Relaxed surfaces of K3CuS2 (R-3c)

Miller indices refer to the conventional cell with roughly a = 8.4 Å, c = 17.6 Å. A slab's termination, or an adsorbate's site, needn't be the most stable one. Unless it was free, the lattice is the bulk crystal's, which may come from another functional.

A (01-12) slab (4 Cu, 12 K and 8 S atoms), relaxed in r2SCAN+rVV10:
24
Lattice="7.5052 0 0 0 8.5414 0 0 0 26.7123" pbc="T T F"
K 4.132 6.062 8.107
S 6.362 4.174 9.133
S 2.867 8.538 9.274
K 5.742 1.163 9.371
K 1.762 2.884 9.448
Cu 4.792 4.172 10.548
Cu 1.216 8.47 10.604
K 0.247 5.471 11.687
S 3.179 4.254 11.914
K 4.135 7.317 11.894
S 7.092 0.001 11.973
K 5.404 2.395 13.304
K 1.671 1.875 13.408
S 7.489 4.27 14.739
S 3.897 0.017 14.798
K 2.941 5.496 14.818
K 6.829 7.341 15.025
Cu 5.86 4.342 16.108
Cu 2.284 0.099 16.164
K 5.314 1.386 17.264
K 1.334 3.108 17.341
S 4.209 4.274 17.438
S 0.714 0.097 17.579
K 2.944 6.75 18.606

A (01-18) slab (12 Cu, 36 K and 24 S atoms), relaxed in r2SCAN+rVV10 with the first 28 atoms held:
72
Lattice="8.5414 0 0 0 20.5208 0 0 0 29.8357" pbc="T T F"
K 7.346 1.52 12.429
K 1.195 11.78 12.429
K 5.466 8.649 13.327
K 3.076 18.91 13.327
Cu 4.271 1.529 13.898
S 0 4.095 13.901
K 1.88 6.66 13.898
S 0 9.224 13.895
Cu 4.271 11.79 13.898
S 0 14.356 13.901
K 6.661 16.92 13.898
S 0 19.484 13.895
K 5.466 4.67 14.469
K 3.076 14.93 14.469
K 1.195 1.539 15.367
K 7.346 11.799 15.367
S 4.271 2.114 15.935
Cu 0 4.679 15.938
S 4.271 7.245 15.94
K 2.39 9.81 15.938
S 4.271 12.374 15.935
Cu 0 14.94 15.938
S 4.271 17.506 15.94
K 6.151 20.07 15.938
K 7.346 7.82 16.508
K 1.195 18.08 16.508
K 3.076 4.689 17.406
K 5.466 14.95 17.406
K 0.818 6.442 7.614
S 3.322 4.636 7.978
Cu 1.671 3.72 8.966
K 5.466 2.829 9.359
K 1.847 0.431 9.739
S 0.243 8.308 9.795
S 8.5 2.87 9.89
Cu 3.716 5.409 9.929
S 0.628 18.06 9.934
K 3.266 8.662 10.307
K 5.955 18.845 10.512
Cu 2.595 17.55 10.642
K 1.179 15.156 11.147
K 7.514 5.714 11.16
S 4.199 16.496 11.603
K 5.756 13.791 11.68
S 4.328 0.894 11.836
Cu 0.105 8.769 11.827
S 4.32 6.024 11.876
S 4.151 11.258 11.873
Cu 0.323 18.727 11.94
K 2.377 3.453 12.054
S 0.031 0.096 17.867
K 6.948 2.569 17.901
K 2.073 13.076 17.906
S 8.528 5.272 17.996
Cu 4.171 7.725 17.997
S 8.474 10.771 18.013
S 0.032 15.477 18.009
Cu 4.304 17.934 18.012
K 5.282 10.696 18.273
K 2.93 0.294 18.661
K 7.365 18.333 19.455
Cu 8.148 9.725 19.811
K 7.369 13.238 19.855
S 4.129 8.328 20.026
S 4.348 18.43 20.049
K 1.502 6.938 20.142
K 6.599 6.642 20.216
S 4.318 12.934 20.214
K 2.982 15.78 20.379
K 2.23 10.67 20.851
S 8.215 8.843 21.727
K 5.593 10.335 21.931

A (01-18) slab (18 Cu, 54 K and 36 S atoms), relaxed in r2SCAN+rVV10 with the first 32 atoms held:
108
Lattice="8.5414 0 0 0 20.5208 0 0 0 35.9539" pbc="T T F"
S 4.271 2.114 15.935
Cu 0 4.679 15.938
S 4.271 7.245 15.94
K 2.39 9.81 15.938
S 4.271 12.374 15.935
Cu 0 14.94 15.938
S 4.271 17.506 15.94
K 6.151 20.07 15.938
K 7.346 7.82 16.508
K 1.195 18.08 16.508
K 3.076 4.689 17.406
K 5.466 14.95 17.406
S 0 0.135 17.98
K 6.661 2.699 17.977
S 0 5.264 17.974
Cu 4.271 7.83 17.977
S 0 10.395 17.98
K 1.88 12.96 17.977
S 0 15.524 17.974
Cu 4.271 18.09 17.977
K 3.076 0.71 18.548
K 5.466 10.97 18.548
K 1.195 7.839 19.446
K 7.346 18.1 19.446
Cu 0 0.719 20.016
S 4.271 3.285 20.019
K 6.151 5.849 20.016
S 4.271 8.414 20.013
Cu 0 10.98 20.016
S 4.271 13.545 20.019
K 2.39 16.11 20.016
S 4.271 18.674 20.013
K 0.825 6.405 7.746
S 3.388 4.652 7.995
Cu 1.756 3.677 8.964
K 5.526 2.779 9.282
K 1.845 0.294 9.869
S 0.036 2.842 9.886
Cu 3.785 5.479 9.919
S 0.205 8.303 9.93
S 0.633 17.844 10.109
K 3.22 8.812 10.313
K 6.037 18.829 10.617
Cu 2.535 17.422 10.981
K 2.035 14.501 11.13
K 7.471 5.664 11.18
S 4.437 0.979 11.802
S 3.879 11.698 11.771
K 5.992 13.953 11.811
S 4.304 16.578 11.845
S 4.327 6.181 11.854
K 2.439 3.518 12.049
Cu 0.026 8.67 11.977
Cu 0.408 18.636 12.071
K 7.451 1.592 12.484
K 0.918 11.529 12.474
K 5.41 8.867 13.228
K 3.223 19.131 13.536
K 1.885 6.699 13.844
Cu 4.375 1.575 13.868
S 0.008 4.127 13.907
Cu 4.076 12.009 13.854
S 8.52 14.288 13.874
S 8.445 9.17 14.044
K 6.73 16.912 13.957
S 0.016 19.527 13.952
K 5.501 4.759 14.427
K 3 15.065 14.506
K 1.184 1.593 15.426
K 7.304 11.796 15.426
K 7.337 14.105 20.52
K 1.201 3.85 20.578
K 3.029 11.02 21.363
K 5.477 0.629 21.484
S 8.533 16.599 21.936
S 8.531 11.591 22.02
S 0.026 1.279 22.092
Cu 4.168 3.9 22.05
S 8.528 6.433 22.056
K 6.554 8.998 22.107
Cu 4.282 14.089 22.095
K 1.905 19.179 22.092
K 5.466 17.217 22.642
K 3.122 7.109 22.698
K 7.12 3.835 23.217
K 1.206 14.129 23.525
K 2.644 1.722 24.039
K 6.318 12.252 23.982
Cu 0.025 17.075 24.001
S 4.317 19.784 24.012
S 4.141 4.483 24.102
Cu 8.381 6.889 24.111
S 4.132 9.98 24.067
S 4.311 14.649 24.171
K 0.952 9.879 24.348
K 7.224 19.995 24.767
K 3.101 17.482 25.574
Cu 3.843 8.902 25.856
K 3.058 12.408 25.955
S 0.074 17.556 26.043
S 8.322 7.529 26.128
K 2.233 5.813 26.311
K 5.74 6.052 26.267
S 0.003 12.101 26.309
K 7.16 14.946 26.374
K 6.443 9.859 26.969
S 3.897 8.013 27.769
K 1.283 9.523 27.997

A (21-34) slab (10 Cu, 30 K and 20 S atoms), relaxed in r2SCAN+rVV10 with the first 22 atoms held:
60
Lattice="7.5052 0 0 2.2155 20.4008 0 0 0 27.2298" pbc="T T F"
K 0.301 1.144 11.655
K 7.882 16.627 11.934
K 2.769 13.198 12.308
S 3.263 0.233 12.446
S 3.813 5.336 12.449
S 4.371 10.434 12.446
S 4.92 15.536 12.449
K 6.522 12.771 12.587
K 1.409 9.343 12.962
K 6.774 4.425 13.24
Cu 2.216 6.097 13.615
Cu 3.323 16.297 13.615
K 5.162 7.768 13.99
K 3.022 2.85 14.268
K 7.63 19.823 14.643
S 7.565 1.759 14.784
S 8.124 6.858 14.781
S 8.673 11.96 14.784
S 9.231 17.058 14.781
K 3.877 19.396 14.922
K 6.27 15.967 15.296
K 4.13 11.049 15.575
S 3.903 12.605 7.978
K 5.781 1.349 8.051
S 2.631 1.749 8.171
K 8.825 16.481 8.324
K 6.767 11.55 8.474
Cu 2.207 13.352 8.955
Cu 1.08 2.838 9.071
K 5.121 14.899 9.532
K 2.932 10.229 9.619
K 4.312 19.522 9.676
S 8.531 19.12 9.868
K 5.499 6.452 9.978
S 8.029 14.056 10.037
S 6.942 3.752 10.102
S 7.551 8.829 10.112
K 1.546 5.971 10.288
K 4.016 2.724 10.726
Cu 7.054 19.875 11.209
Cu 5.946 9.624 11.263
Cu 5.99 2.569 15.967
Cu 7.098 12.719 16.021
K 7.92 9.469 16.503
K 2.885 6.222 16.941
S 4.385 3.364 17.118
S 4.995 8.441 17.128
S 6.123 18.538 17.193
K 6.437 5.741 17.252
S 5.621 13.474 17.362
K 1.499 1.964 17.611
K 2.335 13.072 17.554
K 9.031 17.694 17.697
Cu 3.351 9.355 18.159
Cu 4.439 19.242 18.275
K 5.169 0.643 18.756
K 5.327 16.113 18.905
S 1.8 10.444 19.059
K 6.155 10.844 19.179
S 2.743 19.989 19.252

A (11-26) slab (10 Cu, 30 K and 20 S atoms), relaxed in r2SCAN+rVV10 with the first 24 atoms held:
60
Lattice="11.3702 0 0 4.9539 13.3303 0 0 0 28.599" pbc="T T F"
Cu 2.925 4.144 11.978
Cu 8.61 4.144 11.978
K 1.878 0.904 12.118
K 11.452 5.952 12.497
K 9.657 9.682 12.497
S 9.664 12.861 12.57
S 15.349 12.861 12.57
S 1.871 3.637 13.744
S 7.556 3.637 13.744
K 7.563 6.816 13.817
K 5.767 10.546 13.817
K 10.388 2.264 14.195
Cu 8.61 12.354 14.336
Cu 14.295 12.354 14.336
K 13.248 9.113 14.477
K 6.499 0.831 14.855
K 4.703 4.561 14.855
S 4.71 7.74 14.928
S 10.395 7.74 14.928
S 7.556 11.846 16.102
S 13.241 11.846 16.102
K 2.609 1.695 16.175
K 12.184 5.425 16.175
K 10.388 10.473 16.554
S 6.457 7.929 7.334
K 4.113 5.921 7.35
S 12.778 7.473 7.383
K 3.754 9.47 7.622
K 9.619 7.335 8.012
K 12.48 4.962 9.18
Cu 6.609 8.66 9.29
Cu 12.634 8.206 9.37
K 6.806 5.787 10.004
K 8.073 11.397 10.078
S 3.984 4.554 10.177
S 9.63 4.594 10.157
K 9.642 1.596 10.441
S 12.451 8.767 11.388
S 6.898 8.923 11.364
K 5.568 2.415 11.714
K 3.974 7.534 11.786
K 12.572 11.726 11.791
Cu 9.266 7.223 16.668
Cu 3.612 7.421 16.711
K 8.285 3.991 16.988
K 16.084 12.706 16.997
S 5.49 2.546 17.101
S 11.153 2.726 17.219
K 6.504 8.966 17.252
S 8.099 6.7 18.335
S 13.881 7.148 18.463
Cu 10.422 1.495 18.786
Cu 4.306 2.575 18.858
K 13.905 10.244 18.911
K 5.179 5.542 19.275
K 7.138 1.048 19.413
K 12.441 4.59 19.621
S 14.904 13.112 19.955
S 3.413 2.895 20.708
K 1.415 0.645 20.927

A (11-26) slab (10 Cu, 30 K and 20 S atoms), relaxed in r2SCAN+rVV10 with the first 24 atoms held:
60
Lattice="11.3702 0 0 4.9539 13.3303 0 0 0 28.599" pbc="T T F"
Cu 2.925 4.144 11.978
Cu 8.61 4.144 11.978
K 1.878 0.904 12.118
K 11.452 5.952 12.497
K 9.657 9.682 12.497
S 9.664 12.861 12.57
S 15.349 12.861 12.57
S 1.871 3.637 13.744
S 7.556 3.637 13.744
K 7.563 6.816 13.817
K 5.767 10.546 13.817
K 10.388 2.264 14.195
Cu 8.61 12.354 14.336
Cu 14.295 12.354 14.336
K 13.248 9.113 14.477
K 6.499 0.831 14.855
K 4.703 4.561 14.855
S 4.71 7.74 14.928
S 10.395 7.74 14.928
S 7.556 11.846 16.102
S 13.241 11.846 16.102
K 2.609 1.695 16.175
K 12.184 5.425 16.175
K 10.388 10.473 16.554
S 6.46 7.929 7.346
K 4.112 5.928 7.353
S 12.785 7.485 7.403
K 3.763 9.491 7.612
K 9.627 7.354 8.021
K 12.483 4.947 9.164
Cu 6.608 8.656 9.305
Cu 12.644 8.21 9.393
K 6.812 5.779 9.986
K 8.021 11.416 10.071
S 3.986 4.563 10.183
S 9.637 4.602 10.165
K 9.703 1.597 10.398
S 12.458 8.768 11.413
S 6.9 8.918 11.378
K 5.585 2.408 11.684
K 12.579 11.738 11.733
K 3.978 7.532 11.773
Cu 9.275 7.235 16.675
Cu 3.625 7.391 16.712
K 4.735 12.688 16.936
K 8.288 4.019 16.989
S 5.512 2.532 17.105
S 11.137 2.72 17.227
K 6.506 8.974 17.25
S 8.113 6.723 18.347
S 13.901 7.082 18.463
Cu 10.537 1.43 18.802
Cu 4.361 2.525 18.882
K 13.998 10.157 18.905
K 7.336 0.752 18.979
K 5.199 5.5 19.295
K 12.416 4.559 19.631
S 15.07 12.994 19.916
S 3.399 2.883 20.69
K 1.542 0.525 20.931

A (10-12) slab (18 Cu, 54 K and 36 S atoms), relaxed in r2SCAN+rVV10:
108
Lattice="8.5414 0 0 0 22.5155 0 0 0 32.2885" pbc="T T F"
K 3.006 7.863 8.08
K 0.954 19.111 8.47
S 0.15 22.105 8.587
K 1.063 4.578 8.687
S 3.654 10.624 8.794
K 0.678 10.611 8.941
K 2.992 16.004 8.88
K 3.203 21.868 8.909
Cu 6.33 6.596 9.105
S 8.301 7.454 9.185
S 3.949 18.93 9.3
S 4.488 5.505 9.508
Cu 0.252 1.327 9.732
Cu 4.012 12.455 9.768
K 5.799 2.333 10.1
S 0.108 16.52 10.077
K 6.538 20.631 10.308
K 7.325 13.769 10.424
K 6.034 9.642 10.473
K 5.642 17.033 11.027
S 0.198 2.962 11.099
Cu 4.415 6.914 11.137
S 4.34 14.115 11.05
Cu 0.086 18.106 11.489
K 7.157 5.498 11.662
S 4.382 0.05 11.799
S 8.487 11.166 11.894
K 1.274 8.223 12.037
K 3.076 19.511 12.166
K 2.681 4.41 12.336
K 1.218 0.128 12.463
K 1.94 15.531 12.451
K 3.108 11.392 12.562
S 4.408 8.187 12.839
S 8.503 19.71 12.863
Cu 4.49 1.65 13.175
Cu 0.005 12.75 13.314
K 7.71 2.853 14.047
S 0.354 5.88 14.037
K 5.437 14.146 14.028
S 4.3 17.153 13.962
K 6.191 21.358 14.183
K 6.741 10.076 14.283
S 4.611 3.253 14.559
K 7.381 17.35 14.62
S 0.013 14.353 14.7
K 5.773 6.184 14.833
Cu 0.247 7.538 15.331
Cu 4.318 18.779 15.313
S 0.125 0.331 15.594
S 4.321 11.585 15.608
K 1.267 19.953 15.812
K 3.221 8.676 15.952
K 2.284 4.736 16.144
K 2.371 15.993 16.144
K 3.221 0.795 16.337
K 1.267 12.033 16.477
S 0.125 9.141 16.695
S 4.321 20.402 16.681
Cu 0.247 1.934 16.958
Cu 4.318 13.208 16.976
K 5.773 3.287 17.455
S 0.013 17.634 17.589
S 4.611 6.218 17.729
K 7.381 14.637 17.669
K 6.741 21.911 18.005
K 6.191 10.629 18.105
K 7.71 6.618 18.241
S 0.354 3.592 18.252
S 4.3 14.834 18.326
K 5.437 17.841 18.26
Cu 0.005 19.236 18.975
Cu 4.49 7.822 19.114
S 4.408 1.284 19.449
S 8.503 12.277 19.425
K 3.108 20.595 19.726
K 1.218 9.344 19.825
K 1.94 16.456 19.838
K 2.681 5.062 19.953
K 3.076 12.476 20.123
K 1.274 1.249 20.251
S 8.487 20.821 20.394
S 4.382 9.422 20.49
K 7.157 3.973 20.627
Cu 0.086 13.881 20.8
Cu 4.415 2.557 21.152
S 0.198 6.51 21.189
S 4.34 17.872 21.238
K 5.642 14.954 21.262
K 6.034 22.345 21.816
K 7.325 18.218 21.865
K 6.538 11.356 21.981
K 5.799 7.139 22.188
S 0.108 15.467 22.212
Cu 4.012 19.532 22.52
Cu 0.252 8.145 22.556
S 4.488 3.967 22.78
S 3.949 13.057 22.989
S 8.301 2.018 23.103
Cu 6.33 2.875 23.183
K 0.678 21.376 23.347
K 3.203 10.119 23.379
K 2.992 15.983 23.409
S 3.654 21.363 23.495
K 1.063 4.894 23.602
S 0.15 9.882 23.702
K 0.954 12.876 23.819
K 3.006 1.608 24.208
